Relaxed structures from a DFT study of the gas-phase protolysis ZnCl2 + HCOOH → Zn(HCOO)Cl + HCl

They can include metastable forms and fragments. Learned potentials proposed many of the starting structures.

A free molecule (1 C, 1 Cl, 1 H, 2 O and 1 Zn atoms, singlet), relaxed in ωB97X-D3(BJ):
6
pbc="F F F"
Zn 0.779 0.885 -0.125
Cl 2.163 2.446 -0.34
O 0.043 -0.862 -0.856
C -0.762 -0.862 0.12
H -1.487 -1.687 0.237
O -0.737 0.081 0.963

The reactants' complex (1 C, 2 Cl, 2 H, 2 O and 1 Zn atoms, singlet), relaxed in ωB97X-D3(BJ):
8
pbc="F F F"
Zn 0.396 -1.576 0.424
Cl -0.506 -3.441 0.864
Cl 2.273 -0.485 0.232
O -0.988 -0.104 -0.023
C -0.833 1.079 -0.319
H -1.705 1.724 -0.527
O 0.299 1.709 -0.423
H 1.064 1.094 -0.229
